Relaxed crystal structures

MgGa8 (I4/mmm), relaxed in r2SCAN:
{"group": "I4/mmm", "cell": {"a": 8.941, "c": 4.022}, "sites": [["Mg", "2a", 0, 0, 0], ["Ga", "8h", 0.3304, 0.3304, 0], ["Ga", "8i", 0.3342, 0, 0]]}

Mg4In5 (I4/mmm), relaxed in r2SCAN:
{"group": "I4/mmm", "cell": {"a": 9.737, "c": 4.439}, "sites": [["In", "2a", 0, 0, 0], ["Mg", "8h", 0.3338, 0.3338, 0], ["In", "8i", 0.3276, 0, 0]]}

CaIn8 (I4/mmm), relaxed in r2SCAN:
{"group": "I4/mmm", "cell": {"a": 9.988, "c": 4.756}, "sites": [["Ca", "2a", 0, 0, 0], ["In", "8h", 0.328, 0.328, 0], ["In", "8i", 0.3389, 0, 0]]}

ScIn8 (I4/mmm), relaxed in r2SCAN:
{"group": "I4/mmm", "cell": {"a": 9.949, "c": 4.508}, "sites": [["Sc", "2a", 0, 0, 0], ["In", "8h", 0.336, 0.336, 0], ["In", "8i", 0.3299, 0, 0]]}
